Relaxed structures: P6/mmm AlB2(0001) on P63mc AlN(10-10)

10 cells of AlB2(0001) on 5 of AlN(10-10), with [14-50] along [2-423]; the film is strained by +2.0% and −2.2% in the plane and +0.4% along its normal. The learned potential PET-MAD placed the film on the substrate, for up to three pairs of terminations. DFT then relaxed up to 6 Å on each side of the interface, with the rest of the substrate held and the rest of the film rigid, and the same atoms of each slab alone.

The interface (110 Al, 80 B and 70 N atoms), relaxed in r2SCAN+rVV10:
260
Lattice="-6.2031 4.9718 0 -3.1016 -9.9436 0 0 0 44.8" pbc="T T F"
N -6.205 -6.856 7.029
N -3.103 -6.856 7.029
N -6.205 -1.884 7.029
N -3.103 -1.884 7.029
N -6.205 3.088 7.029
Al -6.206 -5.106 7.225
Al -3.104 -5.106 7.225
Al -6.206 -0.134 7.225
Al -3.104 -0.134 7.225
Al -6.206 4.838 7.225
Al -4.653 -7.439 7.795
Al -7.755 -2.468 7.795
Al -4.653 -2.468 7.795
Al -1.552 -2.468 7.795
Al -4.653 2.504 7.795
N -7.757 -4.367 7.858
N -4.655 -4.367 7.858
N -1.553 -4.367 7.858
N -4.655 0.605 7.858
N -1.553 0.605 7.858
N -4.654 -6.879 9.668
Al -7.755 -4.994 9.704
Al -4.654 -4.994 9.704
N -7.755 -1.907 9.668
N -4.654 -1.907 9.668
N -1.552 -1.907 9.668
Al -7.755 -0.022 9.704
Al -4.654 -0.022 9.704
Al -1.552 -0.023 9.704
N -4.654 3.065 9.668
N -3.103 -9.357 10.555
Al -6.204 -7.454 10.551
Al -3.103 -7.454 10.551
N -6.205 -4.386 10.555
N -3.103 -4.386 10.555
Al -6.204 -2.482 10.551
Al -3.103 -2.482 10.551
N -6.205 0.586 10.555
N -3.103 0.586 10.555
Al -6.204 2.49 10.551
N -6.203 -6.878 12.349
N -3.102 -6.878 12.349
Al -6.203 -4.98 12.349
Al -3.102 -4.98 12.349
N -6.203 -1.906 12.349
N -3.102 -1.906 12.349
Al -6.203 -0.008 12.349
Al -3.102 -0.008 12.349
N -6.203 3.066 12.349
Al -6.203 4.963 12.349
Al -4.652 -7.466 13.245
N -7.754 -4.392 13.245
N -4.652 -4.392 13.245
N -1.551 -4.392 13.245
Al -7.754 -2.494 13.245
Al -4.652 -2.494 13.245
Al -1.551 -2.494 13.245
N -4.652 0.58 13.245
N -1.551 0.58 13.245
Al -4.652 2.478 13.245
N -4.652 -6.878 15.035
Al -7.754 -4.98 15.035
Al -4.652 -4.98 15.035
N -7.754 -1.906 15.035
N -4.652 -1.906 15.035
N -1.551 -1.906 15.035
Al -7.754 -0.008 15.035
Al -4.652 -0.008 15.035
Al -1.551 -0.008 15.035
N -4.652 3.066 15.035
N -3.102 -9.364 15.931
Al -3.102 -7.466 15.931
N -6.203 -4.392 15.931
N -3.102 -4.392 15.931
Al -6.203 -2.494 15.931
Al -3.102 -2.494 15.931
N -6.203 0.58 15.931
N -3.102 0.58 15.931
Al -6.203 2.478 15.931
Al -3.102 2.478 15.931
N -6.203 -6.878 17.721
N -3.102 -6.878 17.721
Al -6.203 -4.98 17.721
Al -3.102 -4.98 17.721
N -6.203 -1.906 17.721
N -3.102 -1.906 17.721
Al -6.203 -0.008 17.721
Al -3.102 -0.008 17.721
N -6.203 3.066 17.721
Al -6.203 4.963 17.721
Al -4.652 -7.466 18.617
N -7.754 -4.392 18.617
N -4.652 -4.392 18.617
N -1.551 -4.392 18.617
Al -7.754 -2.494 18.617
Al -4.652 -2.494 18.617
Al -1.551 -2.494 18.617
N -4.652 0.58 18.617
N -1.551 0.58 18.617
Al -4.652 2.478 18.617
N -4.653 -6.878 20.408
Al -7.761 -4.981 20.42
Al -4.657 -4.98 20.407
N -7.752 -1.906 20.406
N -4.649 -1.904 20.412
N -1.545 -1.898 20.407
Al -7.753 -0.006 20.398
Al -4.641 -0.003 20.409
Al -1.542 -0.005 20.416
N -4.655 3.066 20.417
N -3.103 -9.369 21.344
Al -3.101 -7.476 21.29
N -6.209 -4.394 21.31
N -3.102 -4.386 21.277
Al -6.202 -2.503 21.296
Al -3.092 -2.493 21.298
N -6.201 0.587 21.273
N -3.084 0.586 21.311
Al -6.208 2.484 21.317
Al -3.099 2.48 21.308
N -6.201 -6.859 23.107
N -3.099 -6.866 23.067
Al -6.202 -4.971 23.115
Al -3.092 -4.978 23.064
N -6.203 -1.906 23.093
N -3.084 -1.885 23.09
Al -6.2 -0.016 23.05
Al -3.087 0.001 23.109
N -6.215 3.098 23.125
Al -3.106 -9.936 23.175
N -4.625 -4.38 23.927
N -1.535 -4.383 23.889
N -4.667 0.601 23.879
Al -4.633 -7.422 24.013
N -7.751 -4.369 24.024
Al -7.767 -2.49 23.985
Al -4.629 -2.497 23.98
Al -1.554 -2.504 24.033
Al -4.668 2.473 24.002
N -1.549 0.613 24.079
Al -1.515 -4.685 25.765
Al -4.545 -4.569 25.845
Al -4.757 0.286 25.756
Al -7.355 -4.47 25.911
Al -2.112 0.554 25.912
Al -6.343 -6.944 26.262
Al -3.033 -6.804 26.271
Al -6.078 -2.006 26.267
Al -3.097 -1.917 26.469
Al -6.294 2.446 26.599
B -5.057 -8.29 28.099
B -8.451 -4.306 28.061
B -1.331 -1.323 28.134
B -7.434 -0.984 28.14
B -4.132 -0.323 28.13
B -2.458 0 28.13
B -6.93 0.678 28.116
B -5.248 1.001 28.119
B -5.87 3.983 28.132
B -3.399 -7.951 28.152
B -5.671 -5.296 28.157
B -4.026 -4.97 28.161
B -6.804 -3.97 28.184
B -3.519 -3.313 28.161
B -1.857 -2.977 28.167
B -4.641 -1.978 28.199
B -4.735 2.66 28.212
B -6.183 -6.952 28.312
B -2.882 -6.291 28.304
B -6.3 -2.307 28.31
Al -0.82 0.337 29.634
Al -4.539 -6.617 29.705
Al -7.345 -5.615 29.678
Al -2.367 -4.612 29.669
Al -5.146 -3.655 29.688
Al -7.964 -2.67 29.689
Al -2.988 -1.638 29.714
Al -5.771 -0.624 29.675
Al -3.595 1.313 29.668
Al -6.404 2.332 29.722
B -5.064 -8.272 31.361
B -3.401 -7.94 31.36
B -6.192 -6.945 31.36
B -2.893 -6.283 31.361
B -5.685 -5.289 31.361
B -4.021 -4.957 31.36
B -8.476 -4.294 31.361
B -6.813 -3.962 31.36
B -3.514 -3.3 31.361
B -1.85 -2.968 31.36
B -6.305 -2.306 31.361
B -4.641 -1.974 31.36
B -1.342 -1.311 31.361
B -7.433 -0.979 31.36
B -4.134 -0.317 31.361
B -2.47 0.015 31.36
B -6.925 0.677 31.361
B -5.262 1.009 31.36
B -4.754 2.666 31.361
B -5.882 3.993 31.36
Al -4.542 -6.615 32.998
Al -7.333 -5.621 32.998
Al -2.371 -4.626 32.998
Al -5.162 -3.632 32.998
Al -7.954 -2.638 32.998
Al -2.991 -1.643 32.998
Al -5.783 -0.649 32.998
Al -0.82 0.345 32.998
Al -3.612 1.34 32.998
Al -6.403 2.334 32.998
B -5.058 -8.274 34.599
B -3.394 -7.942 34.598
B -6.186 -6.948 34.598
B -2.887 -6.285 34.599
B -5.678 -5.291 34.599
B -4.014 -4.959 34.598
B -8.47 -4.297 34.599
B -6.806 -3.965 34.598
B -3.507 -3.302 34.599
B -1.843 -2.971 34.598
B -6.299 -2.308 34.599
B -4.635 -1.976 34.598
B -1.336 -1.313 34.599
B -7.426 -0.982 34.598
B -4.128 -0.319 34.599
B -2.464 0.013 34.598
B -6.919 0.675 34.599
B -5.255 1.007 34.598
B -4.748 2.664 34.599
B -5.875 3.99 34.598
Al -4.539 -6.613 36.343
Al -7.331 -5.619 36.343
Al -2.368 -4.624 36.343
Al -5.159 -3.63 36.343
Al -7.951 -2.636 36.343
Al -2.988 -1.641 36.343
Al -5.78 -0.647 36.343
Al -0.817 0.347 36.343
Al -3.609 1.342 36.343
Al -6.4 2.336 36.343
B -5.057 -8.27 37.851
B -3.401 -7.939 37.85
B -6.192 -6.944 37.85
B -2.886 -6.281 37.851
B -5.677 -5.287 37.851
B -4.021 -4.956 37.85
B -8.469 -4.293 37.851
B -6.812 -3.961 37.85
B -3.506 -3.298 37.851
B -1.85 -2.967 37.85
B -6.298 -2.304 37.851
B -4.641 -1.972 37.85
B -1.335 -1.31 37.851
B -7.433 -0.978 37.85
B -4.127 -0.315 37.851
B -2.47 0.016 37.85
B -6.918 0.679 37.851
B -5.262 1.011 37.85
B -4.747 2.668 37.851
B -5.882 3.994 37.85

The strained slab of P6/mmm AlB2(0001) alone (40 Al and 80 B atoms), relaxed in r2SCAN+rVV10:
120
Lattice="-6.2031 4.9718 0 -3.1016 -9.9436 0 0 0 25.6" pbc="T T F"
Al -3.552 -7.867 6.915
Al -2.11 -0.043 6.914
Al -4.851 0.145 6.924
Al -3.462 2.702 6.941
Al -4.35 -5.217 6.951
Al -7.525 -4.703 6.995
Al -3.056 -2.689 6.953
Al -5.921 -2.491 6.955
Al -7.693 -0.122 7.004
Al -6.383 2.426 7.408
B -5.031 -8.213 8.962
B -2.87 -6.205 8.969
B -5.658 -5.225 8.983
B -8.446 -4.228 8.996
B -6.783 -3.893 9.006
B -1.832 -2.908 9.021
B -4.623 -1.909 8.97
B -1.307 -1.242 8.997
B -7.418 -0.914 9.044
B -4.107 -0.25 9.018
B -6.896 0.743 9.038
B -5.233 1.068 9.036
B -4.723 2.727 9.023
B -5.855 4.056 8.985
B -3.379 -7.866 9.064
B -6.169 -6.892 9.055
B -4.001 -4.887 9.078
B -3.484 -3.225 9.06
B -6.278 -2.235 9.084
B -2.439 0.075 9.069
Al -4.515 -6.557 10.512
Al -7.311 -5.565 10.518
Al -2.341 -4.562 10.54
Al -5.14 -3.568 10.521
Al -7.934 -2.591 10.509
Al -2.964 -1.58 10.523
Al -5.757 -0.59 10.534
Al -0.781 0.411 10.512
Al -3.579 1.403 10.523
Al -6.377 2.408 10.573
B -5.03 -8.219 12.204
B -3.367 -7.887 12.203
B -6.158 -6.893 12.203
B -2.859 -6.23 12.204
B -5.65 -5.236 12.204
B -3.987 -4.904 12.203
B -8.442 -4.242 12.204
B -6.778 -3.91 12.203
B -3.479 -3.247 12.204
B -1.816 -2.915 12.203
B -6.271 -2.253 12.204
B -4.607 -1.921 12.203
B -1.308 -1.258 12.204
B -7.399 -0.926 12.203
B -4.1 -0.264 12.204
B -2.436 0.068 12.203
B -6.891 0.73 12.204
B -5.227 1.062 12.203
B -4.72 2.719 12.204
B -5.848 4.045 12.203
Al -4.508 -6.562 13.841
Al -7.299 -5.568 13.841
Al -2.337 -4.574 13.841
Al -5.128 -3.579 13.841
Al -7.919 -2.585 13.841
Al -2.957 -1.591 13.841
Al -5.748 -0.596 13.841
Al -0.786 0.398 13.841
Al -3.577 1.393 13.841
Al -6.369 2.387 13.841
B -5.024 -8.221 15.442
B -3.36 -7.89 15.441
B -6.151 -6.895 15.441
B -2.853 -6.232 15.442
B -5.644 -5.238 15.442
B -3.98 -4.907 15.441
B -8.435 -4.244 15.442
B -6.772 -3.912 15.441
B -3.473 -3.249 15.442
B -1.809 -2.918 15.441
B -6.264 -2.255 15.442
B -4.6 -1.923 15.441
B -1.302 -1.261 15.442
B -7.392 -0.929 15.441
B -4.093 -0.266 15.442
B -2.429 0.065 15.441
B -6.885 0.728 15.442
B -5.221 1.06 15.441
B -4.714 2.717 15.442
B -5.841 4.043 15.441
Al -4.505 -6.56 17.186
Al -7.296 -5.566 17.186
Al -2.334 -4.572 17.186
Al -5.125 -3.577 17.186
Al -7.917 -2.583 17.186
Al -2.954 -1.589 17.186
Al -5.745 -0.594 17.186
Al -0.783 0.4 17.186
Al -3.574 1.395 17.186
Al -6.366 2.389 17.186
B -5.023 -8.217 18.694
B -3.366 -7.886 18.693
B -6.158 -6.891 18.693
B -2.852 -6.229 18.694
B -5.643 -5.234 18.694
B -3.987 -4.903 18.693
B -8.434 -4.24 18.694
B -6.778 -3.908 18.693
B -3.472 -3.246 18.694
B -1.816 -2.914 18.693
B -6.263 -2.251 18.694
B -4.607 -1.92 18.693
B -1.301 -1.257 18.694
B -7.399 -0.925 18.693
B -4.092 -0.262 18.694
B -2.436 0.069 18.693
B -6.884 0.732 18.694
B -5.227 1.063 18.693
B -4.713 2.721 18.694
B -5.848 4.046 18.693

The interface (110 Al, 80 B and 70 N atoms), relaxed in r2SCAN+rVV10:
260
Lattice="-6.2031 4.9718 0 -3.1016 -9.9436 0 0 0 44.8" pbc="T T F"
N -6.205 -6.856 7.234
N -3.103 -6.856 7.234
N -6.205 -1.884 7.234
N -3.103 -1.884 7.234
N -6.205 3.088 7.234
Al -6.206 -5.106 7.43
Al -3.104 -5.106 7.43
Al -6.206 -0.134 7.43
Al -3.104 -0.134 7.43
Al -6.206 4.838 7.43
Al -4.653 -7.439 8
Al -7.755 -2.468 8
Al -4.653 -2.468 8
Al -1.552 -2.468 8
Al -4.653 2.504 8
N -7.757 -4.367 8.063
N -4.655 -4.367 8.063
N -1.553 -4.367 8.063
N -4.655 0.605 8.063
N -1.553 0.605 8.063
N -4.654 -6.879 9.873
Al -7.755 -4.994 9.909
Al -4.654 -4.994 9.909
N -7.755 -1.907 9.873
N -4.654 -1.907 9.873
N -1.552 -1.907 9.873
Al -7.755 -0.022 9.909
Al -4.654 -0.022 9.909
Al -1.552 -0.023 9.909
N -4.654 3.065 9.873
N -3.103 -9.357 10.76
Al -6.204 -7.454 10.756
Al -3.103 -7.454 10.756
N -6.205 -4.386 10.76
N -3.103 -4.386 10.76
Al -6.204 -2.482 10.756
Al -3.103 -2.482 10.756
N -6.205 0.586 10.76
N -3.103 0.586 10.76
Al -6.204 2.49 10.756
N -6.203 -6.878 12.554
N -3.102 -6.878 12.554
Al -6.203 -4.98 12.554
Al -3.102 -4.98 12.554
N -6.203 -1.906 12.554
N -3.102 -1.906 12.554
Al -6.203 -0.008 12.554
Al -3.102 -0.008 12.554
N -6.203 3.066 12.554
Al -6.203 4.963 12.554
Al -4.652 -7.466 13.45
N -7.754 -4.392 13.45
N -4.652 -4.392 13.45
N -1.551 -4.392 13.45
Al -7.754 -2.494 13.45
Al -4.652 -2.494 13.45
Al -1.551 -2.494 13.45
N -4.652 0.58 13.45
N -1.551 0.58 13.45
Al -4.652 2.478 13.45
N -4.652 -6.878 15.24
Al -7.754 -4.98 15.24
Al -4.652 -4.98 15.24
N -7.754 -1.906 15.24
N -4.652 -1.906 15.24
N -1.551 -1.906 15.24
Al -7.754 -0.008 15.24
Al -4.652 -0.008 15.24
Al -1.551 -0.008 15.24
N -4.652 3.066 15.24
N -3.102 -9.364 16.136
Al -3.102 -7.466 16.136
N -6.203 -4.392 16.136
N -3.102 -4.392 16.136
Al -6.203 -2.494 16.136
Al -3.102 -2.494 16.136
N -6.203 0.58 16.136
N -3.102 0.58 16.136
Al -6.203 2.478 16.136
Al -3.102 2.478 16.136
N -6.203 -6.878 17.926
N -3.102 -6.878 17.926
Al -6.203 -4.98 17.926
Al -3.102 -4.98 17.926
N -6.203 -1.906 17.926
N -3.102 -1.906 17.926
Al -6.203 -0.008 17.926
Al -3.102 -0.008 17.926
N -6.203 3.066 17.926
Al -6.203 4.963 17.926
Al -4.652 -7.466 18.822
N -7.754 -4.392 18.822
N -4.652 -4.392 18.822
N -1.551 -4.392 18.822
Al -7.754 -2.494 18.822
Al -4.652 -2.494 18.822
Al -1.551 -2.494 18.822
N -4.652 0.58 18.822
N -1.551 0.58 18.822
Al -4.652 2.478 18.822
N -4.653 -6.862 20.604
Al -7.762 -4.971 20.617
Al -4.654 -4.966 20.639
N -7.751 -1.9 20.608
N -4.644 -1.908 20.608
N -1.552 -1.914 20.606
Al -7.753 -0.003 20.643
Al -4.642 -0.012 20.613
Al -1.551 -0.018 20.593
N -4.654 3.073 20.606
N -3.134 -9.343 21.499
Al -6.199 -7.457 21.491
Al -3.102 -7.436 21.498
N -6.223 -4.38 21.52
Al -6.198 -2.485 21.508
Al -3.104 -2.509 21.512
N -6.177 0.577 21.522
N -3.074 0.583 21.501
Al -6.202 2.465 21.49
N -3.103 -4.396 21.578
N -6.19 -6.84 23.263
N -3.093 -6.835 23.284
Al -6.267 -4.953 23.33
N -6.195 -1.885 23.278
N -3.083 -1.914 23.286
Al -6.118 -0.009 23.335
Al -3.069 -0.047 23.272
Al -0.045 -0.023 23.262
N -6.223 3.082 23.258
Al -3.111 -4.943 23.439
N -7.88 -4.403 24.132
N -4.515 0.67 24.123
Al -4.653 2.541 24.148
Al -4.638 -7.354 24.157
N -1.444 -4.426 24.22
N -4.767 -4.289 24.227
Al -7.744 -2.502 24.19
Al -1.532 -2.535 24.194
Al -4.662 -2.397 24.287
N -1.571 0.582 24.323
B -8.479 -4.76 25.649
B -0.939 -0.17 25.686
B -3.945 0.738 25.682
B -5.256 -4.229 25.823
B -7.19 0.209 25.794
B -2.194 1.141 25.783
B -5.982 -1.192 26.106
B -4.326 -0.947 26.144
B -4.763 -7.149 26.221
B -3.074 -6.79 26.232
B -7.503 -6.169 26.188
B -5.859 -5.845 26.2
B -6.461 -2.824 26.179
B -3.154 -2.211 26.212
B -1.463 -1.806 26.171
B -6.572 1.85 26.239
B -3.627 -3.841 26.349
B -8.132 -3.085 26.261
B -4.93 2.155 26.277
B -2.59 -5.16 26.358
Al -2.612 -0.461 27.413
Al -3.642 -8.534 27.46
Al -7.009 -4.48 27.496
Al -5.429 0.44 27.483
Al -4.24 -5.486 27.673
Al -1.984 -3.497 27.683
Al -4.845 -2.504 27.664
Al -7.577 -1.489 27.664
Al -3.294 2.555 27.686
Al -6.041 3.412 27.679
B -8.622 -4.811 29.248
B -0.988 -0.179 29.221
B -3.79 0.807 29.241
B -2.123 1.148 29.229
B -5.842 -5.816 29.337
B -5.332 -4.16 29.331
B -8.121 -3.156 29.331
B -6.466 -2.828 29.343
B -1.504 -1.837 29.349
B -5.945 -1.177 29.339
B -4.288 -0.849 29.311
B -7.078 0.156 29.327
B -6.569 1.813 29.339
B -4.704 -7.14 29.353
B -3.054 -6.806 29.366
B -7.504 -6.148 29.368
B -2.538 -5.147 29.377
B -3.669 -3.831 29.376
B -3.153 -2.17 29.356
B -4.909 2.141 29.369
Al -3.567 -8.466 30.939
Al -4.188 -5.483 30.939
Al -6.979 -4.489 30.939
Al -2.017 -3.495 30.939
Al -4.808 -2.5 30.939
Al -7.599 -1.506 30.939
Al -2.637 -0.511 30.939
Al -5.428 0.483 30.939
Al -3.257 2.472 30.939
Al -6.049 3.466 30.939
B -4.71 -7.14 32.578
B -3.046 -6.808 32.576
B -7.501 -6.146 32.578
B -5.838 -5.814 32.576
B -2.539 -5.151 32.578
B -8.629 -4.819 32.576
B -5.33 -4.157 32.578
B -3.667 -3.825 32.576
B -8.122 -3.162 32.578
B -6.458 -2.831 32.576
B -3.159 -2.168 32.578
B -1.496 -1.836 32.576
B -5.951 -1.174 32.578
B -4.287 -0.842 32.576
B -0.988 -0.179 32.578
B -7.079 0.153 32.576
B -3.78 0.815 32.578
B -2.116 1.147 32.576
B -6.571 1.809 32.578
B -4.907 2.141 32.576
Al -3.57 -8.463 34.203
Al -4.191 -5.48 34.203
Al -6.982 -4.486 34.203
Al -2.019 -3.491 34.203
Al -4.811 -2.497 34.203
Al -7.602 -1.503 34.203
Al -2.64 -0.508 34.203
Al -5.431 0.486 34.203
Al -3.26 2.475 34.203
Al -6.052 3.469 34.203
B -4.707 -7.14 35.798
B -3.044 -6.808 35.797
B -7.499 -6.146 35.798
B -5.835 -5.814 35.797
B -2.536 -5.151 35.798
B -8.627 -4.82 35.797
B -5.327 -4.157 35.798
B -3.664 -3.825 35.797
B -8.119 -3.163 35.798
B -6.456 -2.831 35.797
B -3.156 -2.168 35.798
B -1.493 -1.836 35.797
B -5.948 -1.174 35.798
B -4.284 -0.842 35.797
B -0.985 -0.179 35.798
B -7.076 0.152 35.797
B -3.777 0.815 35.798
B -2.113 1.147 35.797
B -6.568 1.809 35.798
B -4.905 2.141 35.797
Al -3.566 -8.46 37.581
Al -4.186 -5.477 37.581
Al -6.978 -4.483 37.581
Al -2.015 -3.489 37.581
Al -4.807 -2.494 37.581
Al -7.598 -1.5 37.581
Al -2.636 -0.506 37.581
Al -5.427 0.489 37.581
Al -3.256 2.478 37.581
Al -6.047 3.472 37.581

The strained slab of P6/mmm AlB2(0001) alone (40 Al and 80 B atoms), relaxed in r2SCAN+rVV10:
120
Lattice="-6.2031 4.9718 0 -3.1016 -9.9436 0 0 0 25.6" pbc="T T F"
B -4.732 -7.107 7.095
B -3.046 -6.785 7.095
B -7.524 -6.112 7.095
B -5.838 -5.79 7.095
B -2.561 -5.118 7.095
B -8.629 -4.796 7.095
B -5.352 -4.124 7.095
B -3.666 -3.802 7.095
B -8.144 -3.129 7.095
B -6.458 -2.807 7.095
B -3.181 -2.135 7.095
B -1.495 -1.813 7.095
B -5.973 -1.141 7.095
B -4.287 -0.819 7.095
B -1.01 -0.146 7.095
B -7.078 0.176 7.095
B -3.802 0.848 7.095
B -2.115 1.17 7.095
B -6.593 1.843 7.095
B -4.907 2.164 7.095
Al -3.579 -8.438 8.537
Al -4.199 -5.455 8.537
Al -6.991 -4.46 8.537
Al -2.028 -3.466 8.537
Al -4.819 -2.472 8.537
Al -7.611 -1.477 8.537
Al -2.648 -0.483 8.537
Al -5.44 0.511 8.537
Al -3.269 2.5 8.537
Al -6.06 3.494 8.537
B -4.713 -7.123 10.312
B -3.054 -6.787 10.312
B -7.505 -6.129 10.312
B -5.846 -5.793 10.312
B -2.543 -5.134 10.312
B -8.637 -4.799 10.312
B -5.334 -4.14 10.312
B -3.675 -3.804 10.312
B -8.126 -3.146 10.312
B -6.466 -2.81 10.312
B -3.163 -2.151 10.312
B -1.503 -1.816 10.312
B -5.954 -1.157 10.312
B -4.295 -0.821 10.312
B -0.992 -0.162 10.312
B -7.086 0.173 10.312
B -3.783 0.832 10.312
B -2.124 1.168 10.312
B -6.575 1.826 10.312
B -4.915 2.162 10.312
Al -3.574 -8.447 11.905
Al -4.195 -5.464 11.905
Al -6.986 -4.47 11.905
Al -2.023 -3.475 11.905
Al -4.815 -2.481 11.905
Al -7.606 -1.486 11.905
Al -2.644 -0.492 11.905
Al -5.435 0.502 11.905
Al -3.264 2.491 11.905
Al -6.056 3.485 11.905
B -4.717 -7.121 13.544
B -3.053 -6.789 13.543
B -7.508 -6.126 13.544
B -5.845 -5.794 13.543
B -2.546 -5.132 13.544
B -8.636 -4.8 13.543
B -5.337 -4.137 13.544
B -3.674 -3.805 13.543
B -8.129 -3.143 13.544
B -6.465 -2.811 13.543
B -3.166 -2.149 13.544
B -1.503 -1.817 13.543
B -5.958 -1.154 13.544
B -4.294 -0.822 13.543
B -0.995 -0.16 13.544
B -7.086 0.172 13.543
B -3.787 0.834 13.544
B -2.123 1.166 13.543
B -6.578 1.829 13.544
B -4.914 2.161 13.543
Al -3.577 -8.444 15.169
Al -4.198 -5.461 15.169
Al -6.989 -4.466 15.169
Al -2.026 -3.472 15.169
Al -4.818 -2.478 15.169
Al -7.609 -1.483 15.169
Al -2.647 -0.489 15.169
Al -5.438 0.505 15.169
Al -3.267 2.494 15.169
Al -6.059 3.489 15.169
B -4.714 -7.121 16.764
B -3.051 -6.789 16.764
B -7.506 -6.126 16.764
B -5.842 -5.795 16.764
B -2.543 -5.132 16.764
B -8.634 -4.8 16.764
B -5.334 -4.138 16.764
B -3.671 -3.806 16.764
B -8.126 -3.143 16.764
B -6.463 -2.811 16.764
B -3.163 -2.149 16.764
B -1.5 -1.817 16.764
B -5.955 -1.154 16.764
B -4.291 -0.823 16.764
B -0.992 -0.16 16.764
B -7.083 0.172 16.764
B -3.784 0.834 16.764
B -2.12 1.166 16.764
B -6.575 1.829 16.764
B -4.912 2.16 16.764
Al -3.573 -8.441 18.548
Al -4.193 -5.458 18.548
Al -6.985 -4.463 18.548
Al -2.022 -3.469 18.548
Al -4.814 -2.475 18.548
Al -7.605 -1.48 18.548
Al -2.643 -0.486 18.548
Al -5.434 0.508 18.548
Al -3.263 2.497 18.548
Al -6.054 3.491 18.548
